Relaxed structures from a DFT study of the etch step *ZrCl + *O + HCl(g) → *ZrCl-Cl + *O-H (HCl splitting its H-Cl bond; once the site has reacted with 1 HCl) on bare monoclinic ZrO2(-111)

They can include metastable forms and reference structures, such as a clean host or a free molecule. Learned potentials proposed many of the starting structures, and made any amorphous part.

A slab (ClHO72Zr36), relaxed in r2SCAN+rVV10 with the first 36 atoms held:
110
Lattice="11.9703 0 0 -4.9808 11.1149 0 0 0 22.5" pbc="T T F"
O 8.003 3.232 6
O 2.352 6.937 6
O -3.298 10.642 6
O 10.682 0.442 6.446
O 5.031 4.147 6.446
O -0.619 7.852 6.446
O 4.436 0.532 6.537
O -1.214 4.237 6.537
O 5.106 7.942 6.537
O 8.232 0.659 6.927
Zr 9.528 2.347 6.899
O 2.582 4.364 6.927
Zr 3.877 6.052 6.899
O -3.069 8.069 6.927
Zr -1.773 9.757 6.899
O 1.8 2.027 7.142
O 8.12 5.732 7.142
O 2.47 9.437 7.142
Zr 3.832 2.599 7.155
Zr -1.819 6.304 7.155
Zr 4.501 10.009 7.155
Zr 6.307 0.128 7.431
Zr 0.589 0.353 7.428
Zr 0.657 3.833 7.431
Zr 6.909 4.058 7.428
Zr 6.976 7.538 7.431
Zr 1.258 7.763 7.428
O 5.876 2.143 7.948
O 0.226 5.848 7.948
O 6.546 9.553 7.948
O -0.562 2.257 8.149
O 5.758 5.962 8.149
O 0.108 9.667 8.149
O 8.593 3.098 8.498
O 2.943 6.803 8.498
O -2.708 10.508 8.498
O 3.77 2.971 9.144
O -1.876 6.654 9.14
O 4.452 10.374 9.136
O 6.689 0.218 9.511
O 1.053 3.92 9.517
O 7.365 7.62 9.511
O 0.248 0.307 9.744
O 6.567 4.018 9.734
O 0.905 7.706 9.739
Zr 6.213 9.479 10.049
Zr 5.516 2.089 10.08
Zr -0.099 5.763 10.052
O 4.243 0.469 10.196
O -1.398 4.176 10.193
O 4.916 7.889 10.19
Zr -0.262 2.3 10.292
Zr 6.03 6 10.29
Zr 0.395 9.709 10.28
Zr 8.625 3.589 10.493
Zr 2.957 7.318 10.5
Zr -2.683 11.019 10.523
O 9.753 1.721 10.603
O 4.092 5.448 10.618
O -1.565 9.128 10.595
Zr 8.446 0.128 10.745
Zr -2.841 7.548 10.747
Zr 2.839 3.815 10.814
O 2.442 9.313 11.044
O 1.784 1.895 11.096
O 8.1 5.587 11.076
O 7.316 1.982 11.278
O 1.651 5.675 11.314
O -4.01 9.379 11.298
O 4.553 2.94 11.684
O -1.094 6.637 11.675
O 5.231 10.338 11.676
O -0.238 2.829 12.311
O 6.095 6.56 12.318
O 0.4 10.204 12.298
O 8.928 3.658 12.641
O 3.244 7.395 12.625
O -2.409 11.027 12.65
O 8.105 0.058 12.843
O 2.494 3.767 12.948
O -3.201 7.445 12.857
Zr 7.821 5.48 13.249
Zr 1.445 1.832 13.381
Zr 7.664 2.07 13.355
Zr 2.012 5.793 13.384
Zr 2.073 9.28 13.359
Zr -3.631 9.459 13.381
O 6.549 3.902 13.483
O 0.211 0.154 13.641
O 0.876 7.591 13.63
Zr -1.151 7.01 13.658
Zr 5.178 10.724 13.65
O 5.756 1.523 13.8
Zr 5.025 7.303 13.829
Zr 4.515 3.3 13.852
Zr -1.172 3.543 13.921
O 0.099 5.254 13.938
O 6.435 8.907 13.941
Zr -0.535 10.972 13.903
O 9.557 1.657 14.24
O -2.373 5.448 14.348
O 3.879 5.534 14.259
O -1.757 9.052 14.265
O 3.969 9.167 14.331
O 3.295 1.68 14.356
O 0.331 2.637 14.809
O 0.998 10.084 14.794
O 6.595 6.265 14.889
H 6.285 5.534 15.461
Cl 5.245 3.573 16.229

A slab (ClHO72Zr36), relaxed in r2SCAN+rVV10 with the first 36 atoms held:
110
Lattice="11.9703 0 0 -4.9808 11.1149 0 0 0 22.5" pbc="T T F"
O 8.003 3.232 6
O 2.352 6.937 6
O -3.298 10.642 6
O 10.682 0.442 6.446
O 5.031 4.147 6.446
O -0.619 7.852 6.446
O 4.436 0.532 6.537
O -1.214 4.237 6.537
O 5.106 7.942 6.537
O 8.232 0.659 6.927
Zr 9.528 2.347 6.899
O 2.582 4.364 6.927
Zr 3.877 6.052 6.899
O -3.069 8.069 6.927
Zr -1.773 9.757 6.899
O 1.8 2.027 7.142
O 8.12 5.732 7.142
O 2.47 9.437 7.142
Zr 3.832 2.599 7.155
Zr -1.819 6.304 7.155
Zr 4.501 10.009 7.155
Zr 6.307 0.128 7.431
Zr 0.589 0.353 7.428
Zr 0.657 3.833 7.431
Zr 6.909 4.058 7.428
Zr 6.976 7.538 7.431
Zr 1.258 7.763 7.428
O 5.876 2.143 7.948
O 0.226 5.848 7.948
O 6.546 9.553 7.948
O -0.562 2.257 8.149
O 5.758 5.962 8.149
O 0.108 9.667 8.149
O 8.593 3.098 8.498
O 2.943 6.803 8.498
O -2.708 10.508 8.498
O 3.768 2.929 9.138
O -1.879 6.655 9.137
O 4.445 10.358 9.138
O 6.688 0.212 9.521
O 1.042 3.918 9.509
O 7.363 7.625 9.514
O 0.242 0.298 9.737
O 6.56 4.004 9.73
O 0.912 7.723 9.742
Zr 5.545 2.07 10.049
Zr -0.11 5.778 10.046
Zr 6.213 9.477 10.051
O -1.397 4.178 10.209
O 4.927 7.879 10.21
O 4.26 0.467 10.268
Zr -0.273 2.289 10.287
Zr 6.044 5.99 10.288
Zr 0.381 9.713 10.354
Zr 8.619 3.606 10.517
Zr 2.968 7.299 10.489
Zr -2.684 11.008 10.525
O 9.743 1.719 10.592
O 4.081 5.427 10.573
O -1.574 9.133 10.594
Zr 8.458 0.137 10.748
Zr 2.796 3.834 10.75
Zr -2.854 7.532 10.758
O 1.78 1.88 11.074
O 8.098 5.584 11.061
O 2.463 9.294 11.068
O 7.299 1.978 11.296
O 1.646 5.696 11.286
O -3.999 9.395 11.309
O 4.581 2.984 11.649
O -1.078 6.666 11.657
O 5.235 10.349 11.665
O -0.267 2.79 12.305
O 6.046 6.454 12.316
O 0.414 10.097 12.411
O 3.245 7.353 12.634
O 8.892 3.624 12.659
O -2.382 11.047 12.71
O 8.113 0.029 12.841
O 2.451 3.775 12.827
O -3.228 7.424 12.837
Zr 2.167 9.168 13.26
Zr 1.407 1.843 13.37
Zr 7.671 2.037 13.381
Zr 7.757 5.521 13.378
Zr 2.027 5.764 13.375
Zr -3.608 9.444 13.388
O 0.216 0.151 13.632
Zr 4.512 3.324 13.628
Zr -1.141 6.996 13.641
Zr 5.184 10.701 13.649
O 6.552 3.841 13.702
O 5.732 1.494 13.847
O 0.111 5.216 13.848
O 0.929 7.567 13.752
Zr -1.2 3.548 13.906
Zr 5.148 7.238 13.92
O 6.434 8.929 13.888
Zr -0.632 11.033 14.041
O -1.711 8.965 14.156
O 9.542 1.636 14.266
O 3.294 1.831 14.272
O 3.9 5.376 14.261
O 3.982 9.135 14.345
O -2.34 5.444 14.354
O 0.316 2.657 14.801
O 6.666 6.357 14.809
O 1.193 10.118 14.865
H 1.133 9.875 15.793
Cl -1.243 10.914 16.432

A slab (Cl2H2O72Zr36), relaxed in r2SCAN+rVV10 with the first 36 atoms held:
112
Lattice="11.9703 0 0 -4.9808 11.1149 0 0 0 25" pbc="T T F"
O 8.003 3.232 6
O 2.352 6.937 6
O -3.298 10.642 6
O 10.682 0.442 6.446
O 5.031 4.147 6.446
O -0.619 7.852 6.446
O 4.436 0.532 6.537
O -1.214 4.237 6.537
O 5.106 7.942 6.537
O 8.232 0.659 6.927
Zr 9.528 2.347 6.899
O 2.582 4.364 6.927
Zr 3.877 6.052 6.899
O -3.069 8.069 6.927
Zr -1.773 9.757 6.899
O 1.8 2.027 7.142
O 8.12 5.732 7.142
O 2.47 9.437 7.142
Zr 3.832 2.599 7.155
Zr -1.819 6.304 7.155
Zr 4.501 10.009 7.155
Zr 6.307 0.128 7.431
Zr 0.589 0.353 7.428
Zr 0.657 3.833 7.431
Zr 6.909 4.058 7.428
Zr 6.976 7.538 7.431
Zr 1.258 7.763 7.428
O 5.876 2.143 7.948
O 0.226 5.848 7.948
O 6.546 9.553 7.948
O -0.562 2.257 8.149
O 5.758 5.962 8.149
O 0.108 9.667 8.149
O 8.593 3.098 8.498
O 2.943 6.803 8.498
O -2.708 10.508 8.498
O 3.77 2.966 9.139
O -1.88 6.655 9.139
O 4.447 10.361 9.141
O 6.696 0.21 9.511
O 1.04 3.909 9.517
O 7.365 7.627 9.509
O 0.249 0.306 9.736
O 6.56 4.008 9.736
O 0.914 7.717 9.74
Zr 5.534 2.071 10.046
Zr -0.106 5.781 10.075
Zr 6.21 9.469 10.051
O 4.252 0.473 10.19
O -1.391 4.169 10.244
O 4.912 7.887 10.204
Zr -0.285 2.29 10.291
Zr 6.05 6.006 10.283
Zr 0.398 9.7 10.292
Zr 8.61 3.6 10.504
Zr 2.957 7.297 10.533
Zr -2.676 11.005 10.489
O 9.73 1.715 10.572
O 4.103 5.429 10.608
O -1.561 9.145 10.596
Zr 8.451 0.121 10.757
Zr 2.796 3.863 10.766
Zr -2.833 7.529 10.774
O 1.786 1.894 11.081
O 8.103 5.591 11.07
O 2.456 9.293 11.082
O 7.29 1.971 11.296
O 1.654 5.681 11.296
O -3.997 9.39 11.3
O 4.546 2.933 11.664
O -1.096 6.67 11.661
O 5.256 10.37 11.676
O 6.106 6.583 12.28
O 0.425 10.226 12.31
O -0.274 2.677 12.352
O 8.927 3.604 12.622
O -2.405 11.087 12.629
O 3.237 7.333 12.692
O 8.126 0.049 12.861
O 2.432 3.746 12.882
O -3.165 7.471 12.89
Zr 1.523 1.773 13.266
Zr 7.679 2.045 13.378
Zr 7.738 5.558 13.359
Zr 2.106 9.227 13.37
Zr -3.615 9.492 13.377
Zr 2.043 5.757 13.486
Zr 4.532 3.307 13.638
O 6.565 3.866 13.588
O 0.87 7.556 13.605
O 0.25 0.211 13.73
O 0.035 5.175 13.703
Zr -1.146 6.993 13.714
Zr 5.192 10.718 13.658
Zr -1.278 3.579 13.829
O 5.78 1.54 13.938
Zr 5.142 7.265 13.888
O 6.443 8.975 13.893
Zr -0.501 10.944 13.929
O 4.083 5.322 14.088
O -1.757 9.148 14.247
O 9.565 1.682 14.285
O -2.377 5.385 14.314
O 3.993 9.169 14.342
O 3.299 1.739 14.355
O 6.67 6.38 14.788
O 1.018 10.052 14.804
O 0.387 2.713 14.911
H 0.884 3.329 15.471
Cl 1.946 5.49 16.097
H 0.438 6.372 16.355
Cl -0.748 7.111 16.438

A slab (Cl2H2O72Zr36), relaxed in r2SCAN+rVV10 with the first 36 atoms held:
112
Lattice="11.9703 0 0 -4.9808 11.1149 0 0 0 25" pbc="T T F"
O 8.003 3.232 6
O 2.352 6.937 6
O -3.298 10.642 6
O 10.682 0.442 6.446
O 5.031 4.147 6.446
O -0.619 7.852 6.446
O 4.436 0.532 6.537
O -1.214 4.237 6.537
O 5.106 7.942 6.537
O 8.232 0.659 6.927
Zr 9.528 2.347 6.899
O 2.582 4.364 6.927
Zr 3.877 6.052 6.899
O -3.069 8.069 6.927
Zr -1.773 9.757 6.899
O 1.8 2.027 7.142
O 8.12 5.732 7.142
O 2.47 9.437 7.142
Zr 3.832 2.599 7.155
Zr -1.819 6.304 7.155
Zr 4.501 10.009 7.155
Zr 6.307 0.128 7.431
Zr 0.589 0.353 7.428
Zr 0.657 3.833 7.431
Zr 6.909 4.058 7.428
Zr 6.976 7.538 7.431
Zr 1.258 7.763 7.428
O 5.876 2.143 7.948
O 0.226 5.848 7.948
O 6.546 9.553 7.948
O -0.562 2.257 8.149
O 5.758 5.962 8.149
O 0.108 9.667 8.149
O 8.593 3.098 8.498
O 2.943 6.803 8.498
O -2.708 10.508 8.498
O 3.764 2.955 9.142
O -1.873 6.641 9.129
O 4.43 10.322 9.139
O 6.682 0.203 9.511
O 1.048 3.91 9.527
O 7.35 7.627 9.508
O 0.251 0.301 9.731
O 6.557 4.002 9.736
O 0.912 7.711 9.729
Zr 5.526 2.072 10.045
Zr -0.083 5.776 10.066
Zr 6.197 9.469 10.054
O 4.251 0.466 10.232
Zr -0.28 2.28 10.291
O -1.371 4.166 10.275
Zr 6.052 5.994 10.319
O 4.927 7.875 10.285
Zr 0.391 9.688 10.285
O 9.721 1.711 10.532
Zr 8.617 3.588 10.484
Zr -2.684 10.993 10.496
O 4.096 5.43 10.602
Zr 2.965 7.292 10.559
O -1.579 9.142 10.563
Zr 8.442 0.122 10.742
Zr -2.854 7.538 10.734
Zr 2.798 3.868 10.787
O 8.144 5.579 11.022
O 1.795 1.878 11.091
O 2.429 9.275 11.089
O 7.292 1.979 11.285
O 1.684 5.715 11.308
O -4.025 9.377 11.31
O -1.091 6.721 11.614
O 4.553 2.943 11.66
O 5.261 10.416 11.657
O 6.102 6.371 12.336
O 0.37 10.134 12.334
O -0.311 2.555 12.353
O 8.921 3.61 12.624
O -2.462 11.02 12.65
O 8.098 0.032 12.806
O -3.197 7.429 12.834
O 2.416 3.719 12.885
O 3.259 7.423 12.87
Zr 1.507 1.748 13.268
Zr 7.795 5.466 13.29
Zr 7.659 2.016 13.371
Zr 2.021 9.234 13.387
Zr -3.692 9.421 13.396
O 0.021 5.133 13.474
Zr 4.529 3.245 13.641
Zr 2.053 5.75 13.564
Zr -1.147 6.96 13.602
Zr 5.207 10.799 13.634
O 6.578 3.799 13.662
O 0.835 7.533 13.67
O 0.243 0.161 13.795
Zr -1.253 3.583 13.809
O 5.752 1.456 13.861
O 6.28 8.934 13.86
Zr -0.579 10.901 13.938
O 4.102 5.224 14.086
Zr 5.232 7.06 14.113
O 9.558 1.672 14.25
O -2.307 5.4 14.335
O -1.828 9.062 14.261
O 3.28 1.689 14.354
O 3.776 9.651 14.641
O 6.872 6.298 14.806
O 0.906 10.008 14.833
O 0.373 2.709 14.879
H 0.866 3.362 15.421
H 3.918 9.1 15.454
Cl 1.657 5.286 15.981
Cl 4.351 7.471 16.428

A slab (Cl2H2O72Zr36), relaxed in r2SCAN+rVV10 with the first 36 atoms held:
112
Lattice="11.9703 0 0 -4.9808 11.1149 0 0 0 25" pbc="T T F"
O 8.003 3.232 6
O 2.352 6.937 6
O -3.298 10.642 6
O 10.682 0.442 6.446
O 5.031 4.147 6.446
O -0.619 7.852 6.446
O 4.436 0.532 6.537
O -1.214 4.237 6.537
O 5.106 7.942 6.537
O 8.232 0.659 6.927
Zr 9.528 2.347 6.899
O 2.582 4.364 6.927
Zr 3.877 6.052 6.899
O -3.069 8.069 6.927
Zr -1.773 9.757 6.899
O 1.8 2.027 7.142
O 8.12 5.732 7.142
O 2.47 9.437 7.142
Zr 3.832 2.599 7.155
Zr -1.819 6.304 7.155
Zr 4.501 10.009 7.155
Zr 6.307 0.128 7.431
Zr 0.589 0.353 7.428
Zr 0.657 3.833 7.431
Zr 6.909 4.058 7.428
Zr 6.976 7.538 7.431
Zr 1.258 7.763 7.428
O 5.876 2.143 7.948
O 0.226 5.848 7.948
O 6.546 9.553 7.948
O -0.562 2.257 8.149
O 5.758 5.962 8.149
O 0.108 9.667 8.149
O 8.593 3.098 8.498
O 2.943 6.803 8.498
O -2.708 10.508 8.498
O 3.767 2.956 9.141
O -1.88 6.645 9.132
O 4.442 10.351 9.141
O 6.695 0.209 9.514
O 1.041 3.902 9.517
O 7.357 7.63 9.509
O 0.25 0.306 9.732
O 6.558 4.008 9.737
O 0.915 7.714 9.738
Zr 5.534 2.073 10.048
Zr -0.092 5.771 10.058
Zr 6.205 9.473 10.051
O 4.255 0.47 10.206
O 4.919 7.882 10.235
Zr -0.286 2.283 10.295
O -1.384 4.17 10.263
Zr 6.046 6.006 10.31
Zr 0.399 9.696 10.291
Zr 8.608 3.604 10.5
Zr 2.96 7.289 10.542
Zr -2.675 11.001 10.492
O 9.723 1.72 10.56
O 4.096 5.423 10.597
O -1.564 9.142 10.58
Zr -2.852 7.539 10.743
Zr 8.449 0.125 10.757
Zr 2.798 3.857 10.772
O 1.789 1.882 11.09
O 8.106 5.595 11.056
O 2.459 9.285 11.086
O 7.293 1.983 11.297
O 1.658 5.68 11.291
O -4.002 9.392 11.299
O -1.091 6.697 11.624
O 4.554 2.941 11.666
O 5.264 10.393 11.666
O 6.068 6.501 12.326
O 0.415 10.19 12.315
O -0.292 2.617 12.36
O 8.924 3.623 12.635
O -2.4 11.056 12.641
O 3.23 7.317 12.72
O 8.114 0.052 12.848
O -3.171 7.458 12.848
O 2.429 3.73 12.88
Zr 1.521 1.752 13.273
Zr 7.675 2.044 13.381
Zr 7.74 5.551 13.358
Zr 2.113 9.216 13.368
Zr -3.613 9.463 13.385
Zr 2.04 5.741 13.496
Zr 4.528 3.294 13.647
O 6.567 3.852 13.639
O 0.022 5.147 13.574
Zr -1.135 6.973 13.611
O 0.862 7.544 13.647
Zr 5.195 10.721 13.648
O 0.265 0.183 13.759
Zr -1.276 3.576 13.821
O 5.771 1.515 13.912
O 6.439 8.952 13.88
Zr -0.497 10.924 13.932
Zr 5.141 7.248 13.992
O 4.058 5.289 14.128
O 9.558 1.677 14.28
O -2.335 5.423 14.348
O -1.747 9.08 14.261
O 3.995 9.199 14.305
O 3.297 1.724 14.36
O 6.745 6.393 14.799
O 1.021 10.043 14.808
O 0.382 2.712 14.903
H 0.877 3.314 15.481
Cl 1.687 5.465 16.066
H 3.245 6.417 16.529
Cl 4.354 7.178 16.728
